Relaxed structures: P42/mnm TiO2(100) on P3121 Te(10-10)

2 cells of TiO2(100) on 1 of Te(10-10), with [010] along [1-210]; the film is strained by +0.6% and −2.6% in the plane and +1.4% along its normal. The learned potential PET-MAD placed the film on the substrate, for up to three pairs of terminations. DFT then relaxed up to 6 Å on each side of the interface, with the rest of the substrate held and the rest of the film rigid, and the same atoms of each slab alone.

The interface (32 O, 18 Te and 16 Ti atoms), relaxed in r2SCAN+rVV10:
66
Lattice="4.4666 0 0 0 5.9503 0 0 0 56" pbc="T T F"
Te 2.749 5.838 7.184
Te 1.069 1.902 8.096
Te 2.817 3.876 9.208
Te 0.573 5.936 11.104
Te 3.282 1.983 12.118
Te 0.592 3.967 13.144
Te 2.826 0 14.96
Te 1.048 1.983 15.986
Te 2.826 3.967 17.012
Te 0.592 0 18.828
Te 3.282 1.983 19.854
Te 0.592 3.967 20.88
Te 2.826 0 22.696
Te 1.048 1.983 23.722
Te 2.794 3.98 24.75
Te 0.477 0.082 26.605
Te 3.196 2.047 27.643
Te 0.442 4.05 28.599
O 2.254 2.834 30.744
O 2.282 5.816 30.703
Ti 2.876 4.334 31.632
Ti 2.851 1.346 31.655
O 4.058 2.83 32.395
O 4.048 5.817 32.408
O 1.73 1.345 33.091
O 1.733 4.33 33.077
Ti 0.684 2.84 33.904
Ti 0.682 5.809 33.915
O 4.296 1.352 34.779
O 4.296 4.322 34.778
O 2.067 2.839 35.373
O 2.065 5.812 35.375
Ti 2.94 1.346 36.251
Ti 2.94 4.322 36.251
O 3.83 2.838 37.147
O 3.83 5.813 37.147
O 1.594 1.354 37.681
O 1.594 4.329 37.681
Ti 0.707 2.836 38.576
Ti 0.707 5.811 38.576
O 4.285 1.345 39.474
O 4.285 4.321 39.474
O 2.053 2.831 40.007
O 2.053 5.806 40.007
Ti 2.94 1.346 40.903
Ti 2.94 4.322 40.903
O 3.83 2.838 41.799
O 3.83 5.813 41.799
O 1.594 1.354 42.333
O 1.594 4.329 42.333
Ti 0.707 2.836 43.228
Ti 0.707 5.811 43.228
O 4.322 1.352 44.121
O 4.322 4.327 44.121
O 2.082 2.839 44.693
O 2.082 5.815 44.693
Ti 2.906 1.352 45.571
Ti 2.906 4.327 45.571
O 3.95 2.838 46.423
O 3.95 5.813 46.423
O 1.818 1.353 47.068
O 1.818 4.328 47.068
Ti 0.623 2.832 47.843
Ti 0.623 5.807 47.843
O 0.095 1.349 48.795
O 0.095 4.324 48.795

The strained slab of P42/mnm TiO2(100) alone (32 O and 16 Ti atoms), relaxed in r2SCAN+rVV10:
48
Lattice="4.4666 0 0 0 5.9503 0 0 0 32" pbc="T T F"
O 2.288 2.845 6.944
O 2.288 5.82 6.944
Ti 2.819 1.356 7.894
Ti 2.819 4.332 7.894
O 4.008 2.846 8.673
O 4.008 5.821 8.673
O 1.683 1.358 9.325
O 1.683 4.333 9.325
Ti 0.641 2.846 10.167
Ti 0.641 5.821 10.166
O 4.268 1.358 11.044
O 4.268 4.333 11.044
O 2.037 2.846 11.627
O 2.037 5.821 11.626
Ti 2.903 1.354 12.509
Ti 2.903 4.329 12.509
O 3.793 2.846 13.405
O 3.793 5.821 13.405
O 1.558 1.362 13.94
O 1.558 4.337 13.94
Ti 0.67 2.843 14.835
Ti 0.67 5.819 14.835
O 4.248 1.353 15.732
O 4.248 4.328 15.732
O 2.017 2.838 16.265
O 2.017 5.814 16.265
Ti 2.903 1.354 17.161
Ti 2.903 4.329 17.161
O 3.793 2.846 18.057
O 3.793 5.821 18.057
O 1.558 1.362 18.591
O 1.558 4.337 18.591
Ti 0.67 2.843 19.487
Ti 0.67 5.819 19.487
O 4.286 1.36 20.38
O 4.286 4.335 20.38
O 2.045 2.847 20.951
O 2.045 5.822 20.951
Ti 2.869 1.359 21.829
Ti 2.869 4.335 21.829
O 3.914 2.846 22.681
O 3.914 5.821 22.681
O 1.781 1.361 23.327
O 1.781 4.336 23.327
Ti 0.586 2.84 24.101
Ti 0.586 5.815 24.101
O 0.059 1.357 25.054
O 0.059 4.332 25.054
